Relaxed structures from a DFT study of OH adsorbed on hydroxylated rutile SnO2(110), with 4.7 terminal OH and 4.7 bridging OH per nm²

They can include metastable forms and reference structures, such as a clean host or a free molecule. Learned potentials proposed many of the starting structures, and made any amorphous part.

A slab (H25O109Sn48, net moment 1 μB), relaxed in r2SCAN+rVV10 with the first 90 atoms held:
182
Lattice="11.7086 0 0 4.0184 10.9974 0 0 0 32" pbc="T T F"
H 0.828 0.143 5.003
H 3.453 1.976 5.006
H 6.062 3.806 5
H 8.692 5.643 5.003
H 11.317 7.475 5.007
H 13.927 9.304 5.001
O 2.922 1.295 5.444
O 5.537 3.125 5.444
O 8.164 4.962 5.444
O 10.786 6.794 5.445
O 13.402 8.622 5.445
O 4.319 10.459 5.444
H 6.565 1.755 5.693
H 9.187 3.588 5.692
H 11.807 5.422 5.694
H 2.718 7.256 5.695
H 5.341 9.089 5.694
H 7.963 10.921 5.693
O 7.095 1.01 6.107
O 9.716 2.843 6.107
O 12.337 4.676 6.109
O 3.249 6.51 6.108
O 5.871 8.343 6.108
O 8.492 10.176 6.108
O 9.669 0.12 7.24
O 12.29 1.953 7.241
O 3.202 3.786 7.242
O 5.824 5.619 7.24
O 8.445 7.452 7.241
O 11.066 9.284 7.242
Sn 2.659 1.777 7.392
Sn 5.279 3.61 7.392
Sn 7.901 5.443 7.391
Sn 10.522 7.275 7.392
Sn 13.143 9.109 7.392
Sn 4.056 10.942 7.392
Sn 8.5 1.793 7.465
Sn 11.122 3.626 7.466
Sn 2.034 5.459 7.466
Sn 4.655 7.292 7.465
Sn 7.277 9.125 7.465
Sn 9.898 10.958 7.466
O 4.719 1.633 7.638
O 7.339 3.466 7.635
O 9.961 5.299 7.638
O 12.582 7.132 7.638
O 3.494 8.965 7.635
O 6.116 10.798 7.637
O 7.262 0.776 8.745
O 9.883 2.609 8.745
O 12.504 4.442 8.746
O 3.417 6.274 8.745
O 6.038 8.107 8.745
O 8.659 9.94 8.746
O 11.658 0.071 9.449
O 2.571 1.904 9.449
O 5.192 3.738 9.449
O 7.813 5.571 9.449
O 10.434 7.403 9.45
O 13.056 9.236 9.45
Sn 1.314 0.911 10.747
O 5.114 1.058 10.712
Sn 3.936 2.744 10.747
O 7.735 2.891 10.712
Sn 6.556 4.577 10.747
O 10.356 4.724 10.713
Sn 9.178 6.41 10.747
O 12.977 6.557 10.713
Sn 11.799 8.243 10.747
O 3.89 8.39 10.713
Sn 14.42 10.076 10.748
O 6.511 10.223 10.714
Sn 7.173 0.904 10.802
Sn 9.794 2.737 10.802
Sn 12.415 4.57 10.802
Sn 3.328 6.403 10.802
Sn 5.949 8.236 10.802
Sn 8.57 10.069 10.803
O 9.226 0.759 10.857
O 11.847 2.592 10.857
O 2.76 4.425 10.857
O 5.381 6.258 10.858
O 8.002 8.091 10.858
O 10.623 9.924 10.857
O 2.657 1.782 12.054
O 5.278 3.615 12.054
O 7.899 5.448 12.054
O 10.52 7.28 12.055
O 13.141 9.114 12.055
O 4.054 10.947 12.054
O 7.126 0.97 12.848
O 9.744 2.806 12.846
O 12.367 4.639 12.847
O 3.281 6.473 12.846
O 5.904 8.303 12.849
O 8.523 10.136 12.849
O 12.263 1.996 14.048
O 3.178 3.83 14.049
Sn 11.698 0.018 14.103
O 9.643 0.165 14.056
Sn 2.609 1.85 14.1
Sn 5.228 3.683 14.103
Sn 7.851 5.515 14.099
O 5.796 5.662 14.056
Sn 10.473 7.349 14.099
O 8.418 7.495 14.053
Sn 13.095 9.182 14.1
O 11.04 9.329 14.05
Sn 5.845 0.01 14.154
O 4.669 1.696 14.187
Sn 8.464 1.845 14.154
O 7.285 3.529 14.183
Sn 11.087 3.677 14.153
O 9.909 5.363 14.185
Sn 13.71 5.511 14.154
O 12.531 7.196 14.185
Sn 4.623 7.346 14.154
O 3.444 9.031 14.184
Sn 7.245 9.177 14.157
O 6.066 10.86 14.184
O 9.821 2.69 15.447
O 12.453 4.516 15.447
O 3.365 6.359 15.448
O 7.195 0.862 15.457
O 5.979 8.2 15.456
O 8.601 10.031 15.46
O 11.634 0.127 16.163
O 2.538 1.953 16.15
O 5.149 3.78 16.166
O 7.767 5.622 16.152
O 10.39 7.473 16.152
O 13.018 9.3 16.156
O 7.677 2.943 17.279
O 10.311 4.783 17.263
O 12.927 6.614 17.263
O 3.85 8.451 17.279
O 6.488 10.291 17.349
O 5.056 1.098 17.377
Sn 3.892 2.787 17.448
Sn 6.523 4.62 17.436
Sn 9.151 6.447 17.427
Sn 11.774 8.283 17.432
Sn 14.397 10.121 17.437
Sn 1.288 0.967 17.451
Sn 7.134 0.966 17.514
Sn 9.742 2.809 17.505
Sn 12.374 4.631 17.506
Sn 3.279 6.477 17.506
Sn 5.906 8.3 17.515
Sn 8.534 10.117 17.521
O 9.212 0.795 17.64
O 11.804 2.631 17.626
O 2.743 4.481 17.628
O 7.976 8.107 17.61
O 10.615 9.96 17.641
O 5.356 6.29 17.653
O 2.597 1.873 18.759
O 5.306 3.575 18.811
O 7.931 5.402 18.791
O 10.552 7.237 18.788
O 13.176 9.073 18.794
O 4.085 10.907 18.805
H 5.824 2.842 19.234
H 8.462 4.657 19.204
H 11.08 6.494 19.204
H 13.707 8.327 19.208
H 4.615 10.177 19.232
O 6.952 1.42 19.482
O 9.482 3.281 19.455
O 12.12 5.111 19.454
O 3.013 6.948 19.457
O 5.688 8.749 19.471
H 2.955 1.354 19.607
O 8.488 10.152 19.57
H 8.936 2.602 19.876
H 11.597 4.428 19.898
H 2.47 6.269 19.885
H 5.176 8.063 19.921
H 7.751 9.597 19.879
H 6.636 0.647 19.968
O 3.357 0.61 20.738
H 4.241 0.878 21.024

A slab (H25O109Sn48, net moment 1 μB), relaxed in r2SCAN+rVV10 with the first 90 atoms held:
182
Lattice="11.7086 0 0 4.0184 10.9974 0 0 0 32" pbc="T T F"
H 0.828 0.143 5.003
H 3.453 1.976 5.006
H 6.062 3.806 5
H 8.692 5.643 5.003
H 11.317 7.475 5.007
H 13.927 9.304 5.001
O 2.922 1.295 5.444
O 5.537 3.125 5.444
O 8.164 4.962 5.444
O 10.786 6.794 5.445
O 13.402 8.622 5.445
O 4.319 10.459 5.444
H 6.565 1.755 5.693
H 9.187 3.588 5.692
H 11.807 5.422 5.694
H 2.718 7.256 5.695
H 5.341 9.089 5.694
H 7.963 10.921 5.693
O 7.095 1.01 6.107
O 9.716 2.843 6.107
O 12.337 4.676 6.109
O 3.249 6.51 6.108
O 5.871 8.343 6.108
O 8.492 10.176 6.108
O 9.669 0.12 7.24
O 12.29 1.953 7.241
O 3.202 3.786 7.242
O 5.824 5.619 7.24
O 8.445 7.452 7.241
O 11.066 9.284 7.242
Sn 2.659 1.777 7.392
Sn 5.279 3.61 7.392
Sn 7.901 5.443 7.391
Sn 10.522 7.275 7.392
Sn 13.143 9.109 7.392
Sn 4.056 10.942 7.392
Sn 8.5 1.793 7.465
Sn 11.122 3.626 7.466
Sn 2.034 5.459 7.466
Sn 4.655 7.292 7.465
Sn 7.277 9.125 7.465
Sn 9.898 10.958 7.466
O 4.719 1.633 7.638
O 7.339 3.466 7.635
O 9.961 5.299 7.638
O 12.582 7.132 7.638
O 3.494 8.965 7.635
O 6.116 10.798 7.637
O 7.262 0.776 8.745
O 9.883 2.609 8.745
O 12.504 4.442 8.746
O 3.417 6.274 8.745
O 6.038 8.107 8.745
O 8.659 9.94 8.746
O 11.658 0.071 9.449
O 2.571 1.904 9.449
O 5.192 3.738 9.449
O 7.813 5.571 9.449
O 10.434 7.403 9.45
O 13.056 9.236 9.45
Sn 1.314 0.911 10.747
O 5.114 1.058 10.712
Sn 3.936 2.744 10.747
O 7.735 2.891 10.712
Sn 6.556 4.577 10.747
O 10.356 4.724 10.713
Sn 9.178 6.41 10.747
O 12.977 6.557 10.713
Sn 11.799 8.243 10.747
O 3.89 8.39 10.713
Sn 14.42 10.076 10.748
O 6.511 10.223 10.714
Sn 7.173 0.904 10.802
Sn 9.794 2.737 10.802
Sn 12.415 4.57 10.802
Sn 3.328 6.403 10.802
Sn 5.949 8.236 10.802
Sn 8.57 10.069 10.803
O 9.226 0.759 10.857
O 11.847 2.592 10.857
O 2.76 4.425 10.857
O 5.381 6.258 10.858
O 8.002 8.091 10.858
O 10.623 9.924 10.857
O 2.657 1.782 12.054
O 5.278 3.615 12.054
O 7.899 5.448 12.054
O 10.52 7.28 12.055
O 13.141 9.114 12.055
O 4.054 10.947 12.054
O 7.123 0.978 12.843
O 9.757 2.815 12.856
O 12.368 4.637 12.864
O 3.283 6.469 12.861
O 5.901 8.302 12.863
O 8.51 10.13 12.853
Sn 5.835 0.007 14.12
Sn 11.699 0.016 14.1
O 9.645 0.169 14.071
Sn 2.606 1.849 14.1
Sn 8.477 1.853 14.123
O 12.26 1.997 14.084
Sn 5.23 3.683 14.095
O 3.175 3.826 14.09
Sn 7.853 5.515 14.1
O 5.802 5.662 14.09
Sn 10.473 7.346 14.098
O 8.419 7.495 14.088
Sn 13.094 9.182 14.095
O 11.035 9.329 14.072
O 4.666 1.696 14.214
O 7.291 3.528 14.215
Sn 11.089 3.68 14.168
O 9.909 5.362 14.219
Sn 13.708 5.511 14.164
O 12.53 7.196 14.216
Sn 4.623 7.346 14.168
O 3.444 9.032 14.215
Sn 7.238 9.174 14.165
O 6.065 10.863 14.218
O 7.202 0.869 15.414
O 9.8 2.705 15.492
O 12.436 4.513 15.487
O 3.366 6.347 15.471
O 5.99 8.201 15.49
O 8.6 10.047 15.473
O 11.621 0.147 16.184
O 2.529 1.951 16.191
O 5.17 3.778 16.177
O 7.792 5.602 16.192
O 10.388 7.453 16.179
O 13.006 9.314 16.164
O 12.928 6.607 17.283
O 3.847 8.447 17.281
Sn 7.155 0.921 17.406
O 5.111 1.14 17.392
Sn 3.901 2.801 17.441
Sn 6.511 4.637 17.45
O 10.294 4.764 17.413
Sn 11.785 8.273 17.432
Sn 14.4 10.105 17.442
O 6.496 10.3 17.395
Sn 1.278 0.957 17.47
Sn 9.738 2.785 17.542
O 7.65 2.91 17.467
Sn 12.372 4.637 17.534
Sn 3.285 6.469 17.517
Sn 9.148 6.463 17.461
Sn 5.904 8.311 17.545
Sn 8.539 10.134 17.516
O 10.613 9.95 17.637
O 9.192 0.777 17.666
O 2.734 4.46 17.656
O 5.363 6.307 17.67
O 7.989 8.141 17.718
O 11.808 2.627 17.774
O 2.686 1.775 18.843
O 5.231 3.684 18.827
O 7.9 5.436 18.844
O 10.551 7.261 18.829
O 13.176 9.064 18.807
O 4.078 10.901 18.832
H 13.711 8.319 19.217
H 4.604 10.146 19.24
H 3.208 1.066 19.285
H 8.402 4.736 19.312
H 11.07 6.541 19.272
H 5.725 3.084 19.428
O 12.242 5.17 19.498
O 3.017 6.943 19.47
O 5.593 8.757 19.496
O 8.53 10.672 19.52
O 6.913 0.755 19.623
O 9.294 3.012 19.559
H 5.971 0.379 19.772
H 2.425 6.281 19.86
H 5.022 8.079 19.889
H 7.851 2.353 20.083
H 10.026 2.777 20.138
H 12.045 4.43 20.08
H 8.217 9.964 20.097
O 6.913 2.044 20.3

A slab (H25O109Sn48, net moment 1 μB), relaxed in r2SCAN+rVV10 with the first 90 atoms held:
182
Lattice="11.7086 0 0 4.0184 10.9974 0 0 0 32" pbc="T T F"
H 0.828 0.143 5.003
H 3.453 1.976 5.006
H 6.062 3.806 5
H 8.692 5.643 5.003
H 11.317 7.475 5.007
H 13.927 9.304 5.001
O 2.922 1.295 5.444
O 5.537 3.125 5.444
O 8.164 4.962 5.444
O 10.786 6.794 5.445
O 13.402 8.622 5.445
O 4.319 10.459 5.444
H 6.565 1.755 5.693
H 9.187 3.588 5.692
H 11.807 5.422 5.694
H 2.718 7.256 5.695
H 5.341 9.089 5.694
H 7.963 10.921 5.693
O 7.095 1.01 6.107
O 9.716 2.843 6.107
O 12.337 4.676 6.109
O 3.249 6.51 6.108
O 5.871 8.343 6.108
O 8.492 10.176 6.108
O 9.669 0.12 7.24
O 12.29 1.953 7.241
O 3.202 3.786 7.242
O 5.824 5.619 7.24
O 8.445 7.452 7.241
O 11.066 9.284 7.242
Sn 2.659 1.777 7.392
Sn 5.279 3.61 7.392
Sn 7.901 5.443 7.391
Sn 10.522 7.275 7.392
Sn 13.143 9.109 7.392
Sn 4.056 10.942 7.392
Sn 8.5 1.793 7.465
Sn 11.122 3.626 7.466
Sn 2.034 5.459 7.466
Sn 4.655 7.292 7.465
Sn 7.277 9.125 7.465
Sn 9.898 10.958 7.466
O 4.719 1.633 7.638
O 7.339 3.466 7.635
O 9.961 5.299 7.638
O 12.582 7.132 7.638
O 3.494 8.965 7.635
O 6.116 10.798 7.637
O 7.262 0.776 8.745
O 9.883 2.609 8.745
O 12.504 4.442 8.746
O 3.417 6.274 8.745
O 6.038 8.107 8.745
O 8.659 9.94 8.746
O 11.658 0.071 9.449
O 2.571 1.904 9.449
O 5.192 3.738 9.449
O 7.813 5.571 9.449
O 10.434 7.403 9.45
O 13.056 9.236 9.45
Sn 1.314 0.911 10.747
O 5.114 1.058 10.712
Sn 3.936 2.744 10.747
O 7.735 2.891 10.712
Sn 6.556 4.577 10.747
O 10.356 4.724 10.713
Sn 9.178 6.41 10.747
O 12.977 6.557 10.713
Sn 11.799 8.243 10.747
O 3.89 8.39 10.713
Sn 14.42 10.076 10.748
O 6.511 10.223 10.714
Sn 7.173 0.904 10.802
Sn 9.794 2.737 10.802
Sn 12.415 4.57 10.802
Sn 3.328 6.403 10.802
Sn 5.949 8.236 10.802
Sn 8.57 10.069 10.803
O 9.226 0.759 10.857
O 11.847 2.592 10.857
O 2.76 4.425 10.857
O 5.381 6.258 10.858
O 8.002 8.091 10.858
O 10.623 9.924 10.857
O 2.657 1.782 12.054
O 5.278 3.615 12.054
O 7.899 5.448 12.054
O 10.52 7.28 12.055
O 13.141 9.114 12.055
O 4.054 10.947 12.054
O 7.122 0.981 12.85
O 9.742 2.797 12.846
O 12.371 4.635 12.842
O 3.289 6.47 12.845
O 5.897 8.309 12.847
O 8.519 10.145 12.848
O 12.26 1.996 14.046
O 3.176 3.83 14.048
O 8.417 7.497 14.04
O 11.039 9.333 14.035
Sn 11.692 0.015 14.099
O 9.637 0.162 14.065
Sn 2.608 1.85 14.098
Sn 5.232 3.685 14.096
Sn 11.084 3.675 14.135
Sn 7.857 5.521 14.106
Sn 13.713 5.513 14.139
O 5.802 5.665 14.062
Sn 10.473 7.352 14.102
Sn 13.085 9.179 14.117
Sn 5.846 0.013 14.157
O 4.666 1.699 14.19
Sn 8.464 1.846 14.159
O 7.292 3.535 14.191
O 9.914 5.359 14.177
O 12.535 7.191 14.173
Sn 4.621 7.346 14.156
O 3.436 9.029 14.192
Sn 7.244 9.178 14.154
O 6.061 10.863 14.19
O 12.444 4.52 15.434
O 3.352 6.355 15.45
O 5.98 8.19 15.447
O 7.207 0.863 15.457
O 9.83 2.705 15.457
O 8.607 10.02 15.453
O 5.158 3.798 16.149
O 10.405 7.456 16.136
O 11.596 0.14 16.154
O 2.515 1.978 16.154
O 7.815 5.632 16.17
O 12.978 9.266 16.186
O 5.063 1.119 17.271
O 7.7 2.96 17.292
O 12.927 6.584 17.343
O 3.832 8.449 17.255
O 6.461 10.29 17.262
Sn 1.28 0.945 17.427
Sn 3.913 2.782 17.426
Sn 6.53 4.637 17.418
O 10.345 4.776 17.394
Sn 14.369 10.11 17.43
Sn 7.123 0.978 17.515
Sn 9.751 2.801 17.513
Sn 12.386 4.622 17.465
Sn 3.285 6.473 17.509
Sn 9.17 6.494 17.473
Sn 5.891 8.316 17.504
Sn 11.726 8.257 17.519
Sn 8.526 10.133 17.515
O 2.754 4.456 17.618
O 5.359 6.301 17.628
O 7.947 8.144 17.637
O 9.203 0.803 17.665
O 11.827 2.622 17.666
O 10.598 9.985 17.661
O 2.676 1.753 18.796
O 5.31 3.585 18.783
O 7.894 5.428 18.804
O 10.498 7.261 18.779
O 13.178 9.076 18.82
O 4.075 10.902 18.787
H 3.206 1.004 19.207
H 5.84 2.846 19.203
H 8.385 4.677 19.22
H 13.713 8.344 19.238
H 4.604 10.153 19.2
O 6.875 1.471 19.465
O 9.496 3.26 19.494
O 3.094 6.955 19.465
O 5.614 8.786 19.453
O 8.247 10.635 19.458
O 12.564 4.767 19.56
H 10.716 6.188 19.83
H 6.352 0.79 19.911
H 8.956 2.595 19.944
H 2.61 6.262 19.934
H 5.061 8.108 19.871
H 7.733 9.949 19.906
H 12.493 3.897 19.98
H 10.301 4.627 20.169
O 10.795 5.416 20.521

A slab (H25O109Sn48, net moment 1 μB), relaxed in r2SCAN+rVV10 with the first 90 atoms held:
182
Lattice="11.7086 0 0 4.0184 10.9974 0 0 0 32" pbc="T T F"
H 0.828 0.143 5.003
H 3.453 1.976 5.006
H 6.062 3.806 5
H 8.692 5.643 5.003
H 11.317 7.475 5.007
H 13.927 9.304 5.001
O 2.922 1.295 5.444
O 5.537 3.125 5.444
O 8.164 4.962 5.444
O 10.786 6.794 5.445
O 13.402 8.622 5.445
O 4.319 10.459 5.444
H 6.565 1.755 5.693
H 9.187 3.588 5.692
H 11.807 5.422 5.694
H 2.718 7.256 5.695
H 5.341 9.089 5.694
H 7.963 10.921 5.693
O 7.095 1.01 6.107
O 9.716 2.843 6.107
O 12.337 4.676 6.109
O 3.249 6.51 6.108
O 5.871 8.343 6.108
O 8.492 10.176 6.108
O 9.669 0.12 7.24
O 12.29 1.953 7.241
O 3.202 3.786 7.242
O 5.824 5.619 7.24
O 8.445 7.452 7.241
O 11.066 9.284 7.242
Sn 2.659 1.777 7.392
Sn 5.279 3.61 7.392
Sn 7.901 5.443 7.391
Sn 10.522 7.275 7.392
Sn 13.143 9.109 7.392
Sn 4.056 10.942 7.392
Sn 8.5 1.793 7.465
Sn 11.122 3.626 7.466
Sn 2.034 5.459 7.466
Sn 4.655 7.292 7.465
Sn 7.277 9.125 7.465
Sn 9.898 10.958 7.466
O 4.719 1.633 7.638
O 7.339 3.466 7.635
O 9.961 5.299 7.638
O 12.582 7.132 7.638
O 3.494 8.965 7.635
O 6.116 10.798 7.637
O 7.262 0.776 8.745
O 9.883 2.609 8.745
O 12.504 4.442 8.746
O 3.417 6.274 8.745
O 6.038 8.107 8.745
O 8.659 9.94 8.746
O 11.658 0.071 9.449
O 2.571 1.904 9.449
O 5.192 3.738 9.449
O 7.813 5.571 9.449
O 10.434 7.403 9.45
O 13.056 9.236 9.45
Sn 1.314 0.911 10.747
O 5.114 1.058 10.712
Sn 3.936 2.744 10.747
O 7.735 2.891 10.712
Sn 6.556 4.577 10.747
O 10.356 4.724 10.713
Sn 9.178 6.41 10.747
O 12.977 6.557 10.713
Sn 11.799 8.243 10.747
O 3.89 8.39 10.713
Sn 14.42 10.076 10.748
O 6.511 10.223 10.714
Sn 7.173 0.904 10.802
Sn 9.794 2.737 10.802
Sn 12.415 4.57 10.802
Sn 3.328 6.403 10.802
Sn 5.949 8.236 10.802
Sn 8.57 10.069 10.803
O 9.226 0.759 10.857
O 11.847 2.592 10.857
O 2.76 4.425 10.857
O 5.381 6.258 10.858
O 8.002 8.091 10.858
O 10.623 9.924 10.857
O 2.657 1.782 12.054
O 5.278 3.615 12.054
O 7.899 5.448 12.054
O 10.52 7.28 12.055
O 13.141 9.114 12.055
O 4.054 10.947 12.054
O 7.122 0.974 12.849
O 9.744 2.81 12.848
O 12.364 4.642 12.848
O 3.276 6.474 12.847
O 5.9 8.308 12.847
O 8.523 10.141 12.85
O 9.644 0.165 14.045
O 12.263 1.998 14.044
O 3.175 3.83 14.044
O 5.796 5.664 14.043
O 8.418 7.495 14.045
O 11.039 9.33 14.046
Sn 11.696 0.02 14.102
Sn 2.607 1.852 14.101
Sn 5.228 3.685 14.1
Sn 7.849 5.518 14.098
Sn 4.62 7.344 14.149
Sn 10.471 7.352 14.098
Sn 13.092 9.185 14.1
Sn 5.844 0.013 14.164
O 4.666 1.699 14.188
Sn 8.466 1.846 14.152
O 7.287 3.532 14.19
Sn 11.087 3.679 14.156
O 9.908 5.364 14.192
Sn 13.707 5.511 14.154
O 12.53 7.197 14.189
O 3.443 9.031 14.189
Sn 7.245 9.178 14.152
O 6.064 10.863 14.192
O 3.364 6.351 15.45
O 5.988 8.182 15.446
O 7.217 0.851 15.451
O 9.832 2.682 15.453
O 12.452 4.517 15.454
O 8.602 10.01 15.46
O 11.611 0.146 16.161
O 2.516 1.978 16.158
O 5.138 3.816 16.154
O 7.76 5.645 16.156
O 10.385 7.478 16.154
O 13.007 9.309 16.155
O 5.065 1.125 17.226
O 7.686 2.959 17.266
O 10.305 4.786 17.262
O 12.926 6.62 17.269
O 3.837 8.454 17.26
O 6.456 10.277 17.29
Sn 1.285 0.962 17.445
Sn 3.904 2.79 17.437
Sn 6.522 4.625 17.436
Sn 9.148 6.458 17.424
Sn 11.766 8.294 17.437
Sn 14.384 10.128 17.435
Sn 7.119 0.979 17.508
Sn 9.744 2.809 17.511
Sn 12.366 4.641 17.512
Sn 3.276 6.473 17.506
Sn 5.896 8.304 17.494
Sn 8.522 10.148 17.525
O 10.603 9.965 17.645
O 9.197 0.804 17.665
O 11.821 2.634 17.666
O 2.734 4.466 17.661
O 5.354 6.298 17.651
O 7.971 8.128 17.68
O 2.697 1.733 18.795
O 5.311 3.576 18.792
O 7.927 5.429 18.802
O 10.543 7.242 18.793
O 13.173 9.076 18.794
O 4.072 10.918 18.8
H 3.234 0.987 19.214
H 5.845 2.824 19.201
H 8.456 4.68 19.214
H 11.075 6.496 19.206
H 13.703 8.334 19.21
H 4.587 10.186 19.238
O 6.827 1.455 19.45
O 8.325 10.69 19.447
O 9.482 3.308 19.456
O 12.1 5.13 19.457
O 3.037 6.963 19.455
O 5.578 8.718 19.459
H 6.236 0.795 19.847
H 8.971 2.626 19.914
H 11.575 4.449 19.901
H 2.528 6.28 19.915
H 5.02 8.04 19.871
H 8.003 9.945 20.008
H 7.634 7.723 20.278
O 7.428 8.482 20.85
